Relaxed crystal structures

Ta6Ni7 (R-3m), relaxed in r2SCAN:
{"group": "R-3m", "cell": {"a": 4.826, "c": 26.367}, "sites": [["Ta", "6c", 0, 0, 0.1685], ["Ta", "6c", 0, 0, 0.3438], ["Ta", "6c", 0, 0, 0.4502], ["Ni", "3a", 0, 0, 0], ["Ni", "18h", 0.1661, 0.8339, 0.9241]]}

Ta3Ni7 (P-1), relaxed in r2SCAN:
{"group": "P-1", "cell": {"a": 6.278, "b": 6.41, "c": 7.443, "alpha": 103.16, "beta": 104.4, "gamma": 112.9}, "sites": [["Ta", "2i", 0.0066, 0.2247, 0.3576], ["Ta", "2i", 0.3435, 0.4712, 0.1271], ["Ta", "2i", 0.3948, 0.0503, 0.2728], ["Ni", "1a", 0, 0, 0], ["Ni", "1h", 0.5, 0.5, 0.5], ["Ni", "2i", 0.058, 0.2041, 0.767], ["Ni", "2i", 0.1162, 0.6735, 0.9591], ["Ni", "2i", 0.2282, 0.6815, 0.3998], ["Ni", "2i", 0.2602, 0.5584, 0.7041], ["Ni", "2i", 0.3176, 0.1296, 0.5906], ["Ni", "2i", 0.3983, 0.1192, 0.9401]]}

Ta5Ni8 (R-3m), relaxed in r2SCAN:
{"group": "R-3m", "cell": {"a": 4.782, "c": 26.173}, "sites": [["Ta", "3a", 0, 0, 0], ["Ta", "6c", 0, 0, 0.1643], ["Ta", "6c", 0, 0, 0.4456], ["Ni", "6c", 0, 0, 0.3458], ["Ni", "18h", 0.1624, 0.8376, 0.7424]]}

Ta2Ni5 (Ibam), relaxed in r2SCAN:
{"group": "Ibam", "cell": {"a": 6.353, "b": 10.935, "c": 5.016}, "sites": [["Ta", "8j", 0.1824, 0.3988, 0], ["Ni", "4a", 0, 0, 0.25], ["Ni", "8g", 0, 0.2222, 0.25], ["Ni", "8j", 0.2223, 0.6295, 0]]}

Ta5Ni (C2/m), relaxed in r2SCAN:
{"group": "C2/m", "cell": {"a": 10.256, "b": 3.315, "c": 6.267, "beta": 108.3}, "sites": [["Ta", "2a", 0, 0, 0], ["Ta", "4i", 0.3362, 0, 0.1735], ["Ta", "4i", 0.3387, 0, 0.6654], ["Ni", "2c", 0, 0, 0.5]]}
